Relaxed crystal structures

CeO (Fm-3m), no spin, relaxed in r2SCAN:
{"group": "Fm-3m", "cell": {"a": 4.968}, "sites": [["Ce", "4a", 0, 0, 0], ["O", "4b", 0.5, 0.5, 0.5]]}
